Relaxed structures: I-42d MgSiAs2(001) on C2/c SrGa4O7(100)

3 cells of MgSiAs2(001) on 2 of SrGa4O7(100), with [010] along [001]; the film is strained by +4.1% and −3.3% in the plane and −0.1% along its normal. The learned potential PET-MAD placed the film on the substrate, for up to three pairs of terminations. DFT then relaxed up to 6 Å on each side of the interface, with the rest of the substrate held and the rest of the film rigid, and the same atoms of each slab alone.

The interface (54 As, 48 Ga, 27 Mg, 84 O, 27 Si and 12 Sr atoms), relaxed in r2SCAN+rVV10:
252
Lattice="5.7054 0 0 0 18.4272 0 0 0 56" pbc="T T F"
O 1.143 0.015 6.527
O 1.143 9.229 6.527
O 3.999 9.194 6.523
O 3.999 18.407 6.523
Sr 2.345 2.214 6.857
Sr 5.206 6.998 6.857
Sr 2.345 11.427 6.857
Sr 5.206 16.212 6.857
Ga 5.364 0.55 7.628
Ga 2.516 8.66 7.62
Ga 5.364 9.763 7.628
Ga 2.516 17.873 7.62
O 0.07 2.299 7.812
O 3.418 4.145 7.783
O 0.568 5.059 7.778
O 2.922 6.909 7.803
O 0.07 11.513 7.812
O 3.418 13.358 7.783
O 0.568 14.273 7.778
O 2.922 16.122 7.803
Ga 5.085 3.833 8.48
Ga 2.232 5.376 8.479
Ga 5.085 13.047 8.48
Ga 2.232 14.59 8.479
O 3.035 0.829 8.764
O 0.172 8.378 8.769
O 3.035 10.043 8.764
O 0.172 17.591 8.769
O 4.872 4.059 10.309
O 2.019 5.159 10.309
O 4.872 13.272 10.309
O 2.019 14.372 10.309
Ga 3.149 0.813 10.592
Ga 0.296 8.399 10.595
Ga 3.149 10.026 10.592
Ga 0.296 17.613 10.595
Ga 3.211 4.026 11.239
Ga 0.359 5.19 11.24
Ga 3.211 13.239 11.239
Ga 0.359 14.403 11.24
O 4.816 0.436 11.275
O 2.521 2.38 11.29
O 5.373 6.834 11.297
O 1.963 8.777 11.275
O 4.816 9.65 11.275
O 2.521 11.593 11.29
O 5.373 16.047 11.297
O 1.963 17.991 11.275
Sr 0.634 1.728 12.781
O 0.634 4.276 12.781
O 3.487 4.937 12.781
Sr 3.487 7.485 12.781
Sr 0.634 10.942 12.781
O 0.634 13.49 12.781
O 3.487 14.151 12.781
Sr 3.487 16.699 12.781
O 2.158 0.436 14.288
O 4.531 2.369 14.344
Ga 3.885 4.05 14.328
Ga 1.033 5.164 14.328
O 1.678 6.844 14.344
O 5.011 8.777 14.288
O 2.158 9.65 14.288
O 4.531 11.583 14.344
Ga 3.885 13.263 14.328
Ga 1.033 14.377 14.328
O 1.678 16.058 14.344
O 5.011 17.991 14.288
Ga 3.818 0.814 14.961
Ga 0.966 8.399 14.961
Ga 3.818 10.028 14.961
Ga 0.966 17.613 14.961
O 2.22 4.017 15.223
O 5.073 5.197 15.223
O 2.22 13.23 15.223
O 5.073 14.41 15.223
O 3.724 0.59 16.818
O 0.871 8.624 16.818
O 3.724 9.804 16.818
O 0.871 17.837 16.818
Ga 2.125 3.793 17.079
Ga 4.978 5.421 17.079
Ga 2.125 13.006 17.079
Ga 4.978 14.635 17.079
Ga 2.058 0.557 17.713
O 1.413 2.237 17.696
O 4.265 6.976 17.696
Ga 4.911 8.657 17.713
Ga 2.058 9.77 17.713
O 1.413 11.451 17.696
O 4.265 16.19 17.696
Ga 4.911 17.87 17.713
O 3.785 4.17 17.753
O 0.933 5.043 17.753
O 3.785 13.384 17.753
O 0.933 14.257 17.753
O 5.309 0.331 19.259
Sr 5.309 2.879 19.259
Sr 2.457 6.335 19.259
O 2.457 8.883 19.259
O 5.309 9.544 19.259
Sr 5.309 12.092 19.259
Sr 2.457 15.549 19.259
O 2.457 18.097 19.259
O 3.401 11.482 20.588
O 3.417 2.275 20.696
O 1.08 4.215 20.735
O 1.131 13.429 20.693
O 4.041 14.252 20.75
Ga 2.924 0.554 20.793
O 3.974 5.025 20.801
O 0.599 6.978 20.841
Ga 0.041 8.678 20.795
Ga 2.869 9.797 20.776
O 0.651 16.186 20.841
Ga 0.101 17.895 20.798
Ga 2.79 13.018 21.3
Ga 2.726 3.792 21.382
Ga 5.619 5.428 21.49
Ga 5.679 14.633 21.472
O 4.154 8.88 21.737
O 4.195 18.018 21.719
O 1.334 0.467 21.805
O 1.25 9.744 21.779
O 2.729 13.071 23.131
O 2.542 3.98 23.229
O 3.152 6.778 23.31
O 5.619 14.218 23.346
O 5.53 5.137 23.388
Ga 3.852 8.406 23.501
O 3.237 15.992 23.521
Ga 4.034 17.572 23.523
Ga 1.14 10.01 23.612
Ga 1.267 0.637 23.672
Ga 3.729 5.233 24.017
Ga 3.862 14.403 23.992
O 0.344 2.199 24.12
O 2.899 9.898 24.129
Ga 1.185 13.145 24.224
O 2.99 0.514 24.294
Ga 0.966 3.897 24.257
O 0.29 11.51 24.281
O 5.515 8.863 24.365
O 5.592 18.057 24.395
Mg 4.369 10.764 25.131
Mg 4.656 1.24 25.214
Mg 0.287 7.49 25.699
As 3.705 3.665 25.883
As 2.909 13.45 25.967
As 3.046 7.24 26.225
Si 1.469 3.904 26.735
Si 2.141 15.224 27.223
Si 2.387 8.991 27.406
As 0.492 1.939 27.696
As 3.565 10.912 27.846
As 3.484 16.996 27.752
As 0.2 14.303 27.859
As 3.544 4.657 28.019
As 0.377 8.243 28.179
Mg 1.957 0.249 29.085
Mg 1.949 6.437 29.054
Mg 1.917 12.619 29.069
Si 4.893 3.112 29.292
Si 4.736 15.704 29.324
Si 4.741 9.596 29.448
As 0.357 4.848 30.519
As 3.526 1.741 30.604
As 3.511 7.933 30.62
As 0.401 11.083 30.628
As 3.518 14.084 30.588
As 0.355 17.193 30.586
Si 4.796 0.263 31.917
Mg 1.944 3.336 31.947
Si 4.796 6.405 31.917
Mg 1.944 9.478 31.947
Si 4.796 12.548 31.917
Mg 1.944 15.621 31.947
As 0.521 1.559 33.259
As 3.366 5.112 33.26
As 0.521 7.701 33.259
As 3.366 11.254 33.26
As 0.521 13.844 33.259
As 3.366 17.396 33.26
Si 1.942 0.263 34.609
Mg 4.794 3.334 34.568
Si 1.942 6.406 34.609
Mg 4.794 9.476 34.568
Si 1.942 12.548 34.609
Mg 4.794 15.619 34.568
As 3.179 1.8 35.924
As 0.706 4.867 35.924
As 3.179 7.942 35.924
As 0.706 11.01 35.924
As 3.179 14.085 35.924
As 0.706 17.152 35.924
Si 1.943 3.334 37.246
Si 1.943 9.476 37.246
Si 1.943 15.619 37.246
Mg 4.796 0.265 37.276
Mg 4.796 6.407 37.276
Mg 4.796 12.549 37.276
As 0.514 2.04 38.589
As 3.374 4.63 38.588
As 0.514 8.183 38.589
As 3.374 10.773 38.588
As 0.514 14.325 38.589
As 3.374 16.915 38.588
Mg 1.942 0.263 39.897
Si 4.795 3.335 39.939
Mg 1.942 6.405 39.897
Si 4.795 9.477 39.939
Mg 1.942 12.548 39.897
Si 4.795 15.619 39.939
As 3.559 1.796 41.254
As 0.327 4.871 41.253
As 3.559 7.938 41.254
As 0.327 11.014 41.253
As 3.559 14.081 41.254
As 0.327 17.156 41.253
Si 4.796 0.263 42.575
Mg 1.944 3.336 42.605
Si 4.796 6.405 42.575
Mg 1.944 9.478 42.605
Si 4.796 12.548 42.575
Mg 1.944 15.621 42.605
As 0.503 1.573 43.944
As 3.369 5.093 43.886
As 0.503 7.716 43.944
As 3.369 11.235 43.886
As 0.503 13.858 43.944
As 3.369 17.377 43.886
Si 1.962 0.244 45.227
Si 1.962 6.387 45.227
Si 1.962 12.529 45.227
Mg 4.765 3.371 45.281
Mg 4.765 9.513 45.281
Mg 4.765 15.656 45.281
As 3.17 1.752 46.61
As 0.725 4.915 46.628
As 3.17 7.894 46.61
As 0.725 11.057 46.628
As 3.17 14.036 46.61
As 0.725 17.2 46.628
Si 1.499 2.993 47.726
Si 1.499 9.135 47.726
Si 1.499 15.278 47.726
Mg 5.164 0.61 47.991
Mg 5.164 6.753 47.991
Mg 5.164 12.895 47.991
As 0.218 2.581 49.439
As 0.218 8.724 49.439
As 0.218 14.866 49.439

The strained slab of I-42d MgSiAs2(001) alone (54 As, 27 Mg and 27 Si atoms), relaxed in r2SCAN+rVV10:
108
Lattice="5.7054 0 0 0 18.4272 0 0 0 38.4" pbc="T T F"
As 2.716 13.674 7.252
As 3.554 3.445 7.64
As 3.12 7.235 7.581
Mg 5.591 6.38 8.341
Mg 4.952 12.968 8.341
Si 1.607 4.121 8.788
Si 2.394 15.231 8.767
Mg 4.309 1.268 8.94
Si 2.635 8.961 8.861
As 3.722 10.884 9.705
As 3.61 17.057 9.693
As 3.885 4.67 9.761
As 0.854 2.148 9.94
As 0.71 8.323 9.932
As 0.612 14.45 9.993
Mg 2.206 6.45 10.885
Mg 2.146 12.556 11.027
Mg 2.095 0.218 11.194
Si 5.079 3.313 11.342
Si 5.002 9.615 11.255
Si 4.898 15.791 11.262
As 3.721 1.815 12.537
As 0.587 4.976 12.518
As 3.729 7.986 12.476
As 3.69 14.14 12.493
As 0.56 11.117 12.554
As 0.493 17.214 12.588
Si 5 0.345 13.853
Mg 2.147 3.418 13.883
Si 5 6.487 13.853
Mg 2.147 9.56 13.883
Si 5 12.63 13.853
Mg 2.147 15.703 13.883
As 0.725 1.641 15.195
As 3.57 5.194 15.197
As 0.725 7.783 15.195
As 3.57 11.336 15.197
As 0.725 13.926 15.195
As 3.57 17.478 15.197
Si 2.146 0.346 16.546
Mg 4.998 3.416 16.505
Si 2.146 6.488 16.546
Mg 4.998 9.559 16.505
Si 2.146 12.63 16.546
Mg 4.998 15.701 16.505
As 3.383 1.882 17.86
As 0.909 4.949 17.861
As 3.383 8.025 17.86
As 0.909 11.092 17.861
As 3.383 14.167 17.86
As 0.909 17.234 17.861
Mg 5 0.347 19.212
Si 2.147 3.416 19.182
Mg 5 6.489 19.212
Si 2.147 9.559 19.182
Mg 5 12.632 19.212
Si 2.147 15.701 19.182
As 0.717 2.123 20.526
As 3.577 4.712 20.524
As 0.717 8.265 20.526
As 3.577 10.855 20.524
As 0.717 14.407 20.526
As 3.577 16.997 20.524
Mg 2.145 0.345 21.834
Mg 2.145 6.487 21.834
Mg 2.145 12.63 21.834
Si 4.999 3.417 21.875
Si 4.999 9.559 21.875
Si 4.999 15.702 21.875
As 3.762 1.878 23.19
As 0.53 4.953 23.19
As 3.762 8.021 23.19
As 0.53 11.096 23.19
As 3.762 14.163 23.19
As 0.53 17.238 23.19
Si 5 0.345 24.511
Mg 2.147 3.418 24.541
Si 5 6.487 24.511
Mg 2.147 9.56 24.541
Si 5 12.63 24.511
Mg 2.147 15.703 24.541
As 3.572 5.175 25.822
As 3.572 11.317 25.822
As 3.572 17.46 25.822
As 0.706 1.656 25.88
As 0.706 7.798 25.88
As 0.706 13.941 25.88
Si 2.165 0.327 27.163
Mg 4.969 3.453 27.217
Si 2.165 6.469 27.163
Mg 4.969 9.596 27.217
Si 2.165 12.611 27.163
Mg 4.969 15.738 27.217
As 3.373 1.834 28.547
As 3.373 7.976 28.547
As 3.373 14.119 28.547
As 0.929 4.997 28.565
As 0.929 11.139 28.565
As 0.929 17.282 28.565
Si 1.703 3.075 29.663
Si 1.703 9.217 29.663
Si 1.703 15.36 29.663
Mg 5.367 0.692 29.927
Mg 5.367 6.835 29.927
Mg 5.367 12.977 29.927
As 0.422 2.664 31.376
As 0.422 8.806 31.376
As 0.422 14.948 31.376

The interface (54 As, 48 Ga, 27 Mg, 84 O, 27 Si and 12 Sr atoms), relaxed in r2SCAN+rVV10:
252
Lattice="5.7054 0 0 0 18.4272 0 0 0 57.6" pbc="T T F"
O 3.527 9.06 7.137
O 3.527 18.274 7.137
Sr 4.581 6.844 7.55
Sr 4.581 16.057 7.55
O 3.481 4.676 8.048
O 3.481 13.889 8.048
O 5.555 2.338 8.103
O 5.555 11.551 8.103
Ga 4.614 0.867 8.244
Ga 4.614 10.081 8.244
O 0.439 5.246 8.3
O 0.439 14.459 8.3
Ga 2.163 8.857 8.446
Ga 2.163 18.071 8.446
Ga 4.971 3.895 8.764
Ga 4.971 13.109 8.764
Ga 2.101 5.417 8.946
O 2.631 7.177 8.929
O 0.29 8.779 8.899
Ga 2.101 14.631 8.946
O 2.631 16.39 8.929
O 0.29 17.993 8.899
O 3.082 0.997 9.363
O 3.082 10.21 9.363
O 4.805 3.959 10.672
O 1.937 4.927 10.723
O 4.805 13.173 10.672
O 1.937 14.141 10.723
Ga 0.311 8.374 10.857
Ga 0.311 17.588 10.857
Ga 3.169 0.825 11.175
Ga 3.169 10.039 11.175
O 5.331 6.785 11.416
O 5.331 15.998 11.416
Ga 0.287 5.108 11.583
O 1.915 8.768 11.645
Ga 0.287 14.321 11.583
O 1.915 17.982 11.645
O 4.846 0.33 11.663
Ga 3.206 3.977 11.66
O 4.846 9.543 11.663
Ga 3.206 13.191 11.66
O 2.66 2.317 12.033
O 2.66 11.53 12.033
Sr 0.634 1.728 13.174
O 0.634 4.276 13.174
O 3.487 4.937 13.174
Sr 3.487 7.485 13.174
Sr 0.634 10.942 13.174
O 0.634 13.49 13.174
O 3.487 14.151 13.174
Sr 3.487 16.699 13.174
O 2.158 0.436 14.681
O 4.531 2.369 14.737
Ga 3.885 4.05 14.721
Ga 1.033 5.164 14.721
O 1.678 6.844 14.737
O 5.011 8.777 14.681
O 2.158 9.65 14.681
O 4.531 11.583 14.737
Ga 3.885 13.263 14.721
Ga 1.033 14.377 14.721
O 1.678 16.058 14.737
O 5.011 17.991 14.681
Ga 3.818 0.814 15.354
Ga 0.966 8.399 15.354
Ga 3.818 10.028 15.354
Ga 0.966 17.613 15.354
O 2.22 4.017 15.616
O 5.073 5.197 15.616
O 2.22 13.23 15.616
O 5.073 14.41 15.616
O 3.724 0.59 17.211
O 0.871 8.624 17.211
O 3.724 9.804 17.211
O 0.871 17.837 17.211
Ga 2.125 3.793 17.472
Ga 4.978 5.421 17.472
Ga 2.125 13.006 17.472
Ga 4.978 14.635 17.472
Ga 2.058 0.557 18.106
O 1.413 2.237 18.089
O 3.785 4.17 18.146
O 0.933 5.043 18.146
O 4.265 6.976 18.089
Ga 4.911 8.657 18.106
Ga 2.058 9.77 18.106
O 1.413 11.451 18.089
O 3.785 13.384 18.146
O 0.933 14.257 18.146
O 4.265 16.19 18.089
Ga 4.911 17.87 18.106
O 5.309 0.331 19.652
Sr 5.309 2.879 19.652
Sr 2.457 6.335 19.652
O 2.457 8.883 19.652
O 5.309 9.544 19.652
Sr 5.309 12.092 19.652
Sr 2.457 15.549 19.652
O 2.457 18.097 19.652
O 3.432 2.225 20.972
O 1.214 4.257 21.137
O 4.106 5.048 21.09
O 1.112 13.417 21.079
Ga 2.79 0.565 21.185
Ga 5.679 8.683 21.217
Ga 2.824 9.815 21.179
O 3.456 11.488 21.226
O 3.986 14.253 21.157
O 0.612 16.217 21.218
Ga 5.647 17.892 21.224
O 0.673 7.035 21.353
Ga 2.893 3.784 21.677
Ga 2.741 13.062 21.817
Ga 5.646 14.649 21.823
Ga 5.703 5.425 21.883
O 1.136 0.65 22.063
O 4.031 8.756 22.14
O 3.98 17.902 22.104
O 1.188 9.806 22.156
O 2.969 3.743 23.506
O 2.497 13.408 23.623
O 5.543 14.292 23.66
O 0.044 5.107 23.761
Ga 1.008 0.74 23.939
Ga 3.951 8.282 23.939
Ga 1.108 9.86 24.001
Ga 3.882 17.626 23.966
O 3.369 6.587 24.142
Ga 1.29 3.762 24.348
O 5.626 17.767 24.394
O 0.336 2.299 24.544
Ga 3.869 14.288 24.545
O 3.25 15.965 24.473
Ga 3.943 4.92 24.631
O 5.588 8.655 24.599
O 2.578 0.223 24.708
Ga 0.938 13.151 24.681
O 2.61 9.115 24.923
O 1.348 11.369 24.953
Sr 1.336 6.89 25.375
O 2.206 4.617 25.715
Sr 1.429 16.668 25.858
As 4.386 12.447 26
Mg 2.646 10.657 26.232
O 1.108 14.197 26.392
As 5.073 4.652 26.925
As 4.33 16.913 27.304
Si 0.169 13.342 27.446
Mg 2.457 4.02 27.485
Si 4.958 0.433 28.095
Si 5.216 6.511 28.18
As 1.496 11.775 28.649
As 4.037 8.438 28.701
As 3.951 2.347 28.98
As 1.506 5.893 29.091
As 4.522 14.388 29.164
As 1.181 18.29 29.199
Mg 2.845 16.354 29.362
Mg 5.647 10.16 30.032
Mg 5.565 4.074 30.123
Si 2.881 13.021 30.153
Si 2.834 7.26 30.414
Mg 5.637 16.378 30.39
Si 2.629 1.133 30.459
As 1.662 14.734 31.5
As 4.042 5.601 31.628
As 1.485 8.719 31.642
As 4.082 11.623 31.614
As 3.916 17.918 31.636
As 1.401 2.639 31.712
Mg 5.624 0.986 32.983
Si 2.771 4.055 32.953
Mg 5.624 7.128 32.983
Si 2.771 10.197 32.953
Mg 5.624 13.27 32.983
Si 2.771 16.34 32.953
As 4.201 2.761 34.297
As 1.341 5.351 34.295
As 4.201 8.903 34.297
As 1.341 11.493 34.295
As 4.201 15.046 34.297
As 1.341 17.636 34.295
Mg 2.773 0.984 35.605
Si 5.625 4.056 35.646
Mg 2.773 7.126 35.605
Si 5.625 10.198 35.646
Mg 2.773 13.269 35.605
Si 5.625 16.34 35.646
As 1.156 2.517 36.961
As 4.388 5.592 36.961
As 1.156 8.659 36.961
As 4.388 11.734 36.961
As 1.156 14.802 36.961
As 4.388 17.877 36.961
Si 5.624 0.984 38.282
Mg 2.771 4.057 38.312
Si 5.624 7.126 38.282
Mg 2.771 10.199 38.312
Si 5.624 13.268 38.282
Mg 2.771 16.342 38.312
As 4.194 2.28 39.624
As 1.348 5.832 39.626
As 4.194 8.422 39.624
As 1.348 11.975 39.626
As 4.194 14.565 39.624
As 1.348 18.117 39.626
Mg 5.625 4.055 40.934
Mg 5.625 10.197 40.934
Mg 5.625 16.34 40.934
Si 2.772 0.984 40.975
Si 2.772 7.127 40.975
Si 2.772 13.269 40.975
As 1.535 2.521 42.29
As 4.009 5.588 42.29
As 1.535 8.663 42.29
As 4.009 11.731 42.29
As 1.535 14.806 42.29
As 4.009 17.873 42.29
Mg 5.624 0.986 43.641
Si 2.771 4.055 43.611
Mg 5.624 7.128 43.641
Si 2.771 10.197 43.611
Mg 5.624 13.27 43.641
Si 2.771 16.34 43.611
As 4.199 2.742 44.922
As 4.199 8.885 44.922
As 4.199 15.027 44.922
As 1.359 5.366 44.98
As 1.359 11.508 44.98
As 1.359 17.65 44.98
Mg 2.802 1.021 46.317
Si 5.606 4.036 46.263
Mg 2.802 7.163 46.317
Si 5.606 10.179 46.263
Mg 2.802 13.305 46.317
Si 5.606 16.321 46.263
As 4.398 5.544 47.647
As 4.398 11.686 47.647
As 4.398 17.829 47.647
As 1.137 2.564 47.665
As 1.137 8.707 47.665
As 1.137 14.849 47.665
Si 0.363 0.642 48.763
Si 0.363 6.785 48.763
Si 0.363 12.927 48.763
Mg 2.403 4.402 49.027
Mg 2.403 10.545 49.027
Mg 2.403 16.687 49.027
As 1.643 0.231 50.476
As 1.643 6.373 50.476
As 1.643 12.516 50.476

The interface (54 As, 48 Ga, 27 Mg, 84 O, 27 Si and 12 Sr atoms), relaxed in r2SCAN+rVV10:
252
Lattice="5.7054 0 0 0 18.4272 0 0 0 57.6" pbc="T T F"
O 0.101 2.449 7.147
O 0.101 11.662 7.147
O 3.186 3.858 7.377
O 2.958 6.832 7.363
O 3.186 13.072 7.377
O 2.958 16.045 7.363
O 0.336 5.387 7.473
O 0.336 14.601 7.473
Ga 5.174 0.917 7.551
Ga 5.174 10.13 7.551
Ga 4.935 4.009 7.68
Ga 2.103 5.235 7.712
Ga 4.935 13.222 7.68
Ga 2.103 14.449 7.712
Ga 2.339 8.292 8.022
O 0.485 8.691 8.025
Ga 2.339 17.505 8.022
O 0.485 17.905 8.025
O 3.442 0.593 8.055
O 3.442 9.806 8.055
O 4.875 3.921 9.68
O 2.029 5.194 9.691
O 4.875 13.134 9.68
O 2.029 14.408 9.691
Ga 3.274 0.928 9.911
Ga 0.274 8.289 9.87
Ga 3.274 10.141 9.911
Ga 0.274 17.502 9.87
O 2.144 8.602 10.076
O 2.144 17.815 10.076
O 4.919 0.42 10.546
Ga 3.219 4.06 10.507
Ga 0.358 5.1 10.475
O 4.919 9.634 10.546
Ga 3.219 13.273 10.507
Ga 0.358 14.314 10.475
O 2.547 2.344 10.682
O 5.399 6.805 10.657
O 2.547 11.558 10.682
O 5.399 16.019 10.657
Sr 0.634 1.728 12.099
O 0.634 4.276 12.099
O 3.487 4.937 12.099
Sr 3.487 7.485 12.099
Sr 0.634 10.942 12.099
O 0.634 13.49 12.099
O 3.487 14.151 12.099
Sr 3.487 16.699 12.099
O 2.158 0.436 13.605
Ga 3.885 4.05 13.645
Ga 1.033 5.164 13.645
O 5.011 8.777 13.605
O 2.158 9.65 13.605
Ga 3.885 13.263 13.645
Ga 1.033 14.377 13.645
O 5.011 17.991 13.605
O 4.531 2.369 13.662
O 1.678 6.844 13.662
O 4.531 11.583 13.662
O 1.678 16.058 13.662
Ga 3.818 0.814 14.279
Ga 0.966 8.399 14.279
Ga 3.818 10.028 14.279
Ga 0.966 17.613 14.279
O 2.22 4.017 14.54
O 5.073 5.197 14.54
O 2.22 13.23 14.54
O 5.073 14.41 14.54
O 3.724 0.59 16.135
O 0.871 8.624 16.135
O 3.724 9.804 16.135
O 0.871 17.837 16.135
Ga 2.125 3.793 16.397
Ga 4.978 5.421 16.397
Ga 2.125 13.006 16.397
Ga 4.978 14.635 16.397
Ga 2.058 0.557 17.03
O 1.413 2.237 17.014
O 4.265 6.976 17.014
Ga 4.911 8.657 17.03
Ga 2.058 9.77 17.03
O 1.413 11.451 17.014
O 4.265 16.19 17.014
Ga 4.911 17.87 17.03
O 3.785 4.17 17.07
O 0.933 5.043 17.07
O 3.785 13.384 17.07
O 0.933 14.257 17.07
O 5.309 0.331 18.577
Sr 5.309 2.879 18.577
Sr 2.457 6.335 18.577
O 2.457 8.883 18.577
O 5.309 9.544 18.577
Sr 5.309 12.092 18.577
Sr 2.457 15.549 18.577
O 2.457 18.097 18.577
Ga 2.777 0.576 20.108
O 1.212 4.188 20.077
O 4.064 5.005 20.126
O 0.649 6.972 20.102
Ga 0.042 8.653 20.102
Ga 2.895 9.794 20.088
O 3.475 11.485 20.072
O 1.132 13.421 20.078
O 3.998 14.275 20.122
Ga 5.625 17.85 20.118
O 3.524 2.202 20.214
O 0.645 16.212 20.206
Ga 2.837 3.793 20.82
Ga 0.023 5.407 20.801
Ga 2.787 13.025 20.76
Ga 5.652 14.636 20.827
O 1.091 0.637 20.956
O 4.099 8.707 21.009
O 1.243 9.78 21.006
O 3.925 17.777 20.957
O 2.657 13.107 22.598
O 2.838 3.878 22.672
O 5.692 5.35 22.661
O 5.605 14.507 22.689
Ga 0.951 0.856 22.791
Ga 3.973 8.369 22.829
Ga 1.155 9.977 22.84
Ga 3.774 17.525 22.788
O 3.147 6.82 23.21
Ga 3.905 5.206 23.433
O 5.38 18.114 23.414
O 2.503 0.226 23.507
O 0.473 2.452 23.462
O 5.62 8.777 23.538
O 2.771 9.573 23.603
O 0.44 11.461 23.568
Ga 0.928 13.202 23.623
O 3.248 15.995 23.567
Ga 3.673 14.231 23.693
Ga 0.875 4.18 23.905
Sr 3.889 2.122 24.206
Sr 0.976 16.321 24.486
O 4.925 13.457 24.826
O 4.812 4.381 24.862
Sr 1.397 7.321 24.936
O 2.048 13.99 24.912
O 2.076 4.913 25.074
Sr 4.39 10.663 25.05
Mg 3.626 5.026 26.294
As 4.227 7.614 26.367
As 5.038 0.611 26.623
As 4.901 13.246 26.717
Mg 2.255 13.596 26.796
Si 0.011 15.331 27.605
Mg 2.761 18.348 27.718
Si 5.378 2.298 28.022
Si 5.133 8.636 28.119
As 1.42 7.74 28.74
As 4.17 4.145 28.768
As 3.958 10.507 28.791
As 4.057 16.456 28.904
As 1.239 13.927 29.115
As 1.467 1.581 29.189
Mg 5.609 6.029 30.068
Mg 5.522 12.045 30.23
Mg 5.523 18.189 30.225
Si 2.686 9.099 30.251
Si 2.808 3.024 30.396
Si 2.733 15.192 30.372
As 3.994 7.544 31.548
As 4.038 1.42 31.628
As 1.481 4.538 31.601
As 1.491 10.617 31.629
As 4.02 13.679 31.641
As 1.514 16.776 31.636
Si 2.744 6.036 32.934
Si 2.744 12.178 32.934
Si 2.744 18.321 32.934
Mg 5.597 2.967 32.965
Mg 5.597 9.109 32.965
Mg 5.597 15.252 32.965
As 1.314 1.19 34.277
As 4.174 4.742 34.278
As 1.314 7.332 34.277
As 4.174 10.885 34.278
As 1.314 13.475 34.277
As 4.174 17.027 34.278
Mg 2.746 2.965 35.586
Si 5.598 6.037 35.627
Mg 2.746 9.107 35.586
Si 5.598 12.179 35.627
Mg 2.746 15.25 35.586
Si 5.598 18.321 35.627
As 4.361 1.431 36.942
As 1.129 4.498 36.942
As 4.361 7.573 36.942
As 1.129 10.641 36.942
As 4.361 13.716 36.942
As 1.129 16.783 36.942
Si 5.597 2.965 38.264
Mg 2.744 6.038 38.294
Si 5.597 9.107 38.264
Mg 2.744 12.18 38.294
Si 5.597 15.25 38.264
Mg 2.744 18.323 38.294
As 1.322 1.671 39.607
As 4.167 4.261 39.606
As 1.322 7.813 39.607
As 4.167 10.403 39.606
As 1.322 13.956 39.607
As 4.167 16.546 39.606
Mg 5.599 6.036 40.915
Mg 5.599 12.179 40.915
Mg 5.599 18.321 40.915
Si 2.746 2.966 40.956
Si 2.746 9.108 40.956
Si 2.746 15.25 40.956
As 3.982 1.427 42.271
As 1.509 4.502 42.271
As 3.982 7.569 42.271
As 1.509 10.644 42.271
As 3.982 13.712 42.271
As 1.509 16.787 42.271
Mg 5.597 2.967 43.623
Si 2.744 6.036 43.593
Mg 5.597 9.109 43.623
Si 2.744 12.178 43.593
Mg 5.597 15.252 43.623
Si 2.744 18.321 43.593
As 4.172 4.723 44.904
As 4.172 10.866 44.904
As 4.172 17.008 44.904
As 1.332 1.204 44.962
As 1.332 7.347 44.962
As 1.332 13.489 44.962
Si 5.579 6.017 46.244
Si 5.579 12.16 46.244
Si 5.579 18.302 46.244
Mg 2.776 3.002 46.299
Mg 2.776 9.144 46.299
Mg 2.776 15.287 46.299
As 4.371 1.383 47.628
As 1.11 4.546 47.646
As 4.371 7.525 47.628
As 1.11 10.688 47.646
As 4.371 13.667 47.628
As 1.11 16.83 47.646
Si 0.336 2.624 48.744
Si 0.336 8.766 48.744
Si 0.336 14.908 48.744
Mg 2.377 0.241 49.008
Mg 2.377 6.383 49.008
Mg 2.377 12.526 49.008
As 1.617 2.212 50.457
As 1.617 8.355 50.457
As 1.617 14.497 50.457
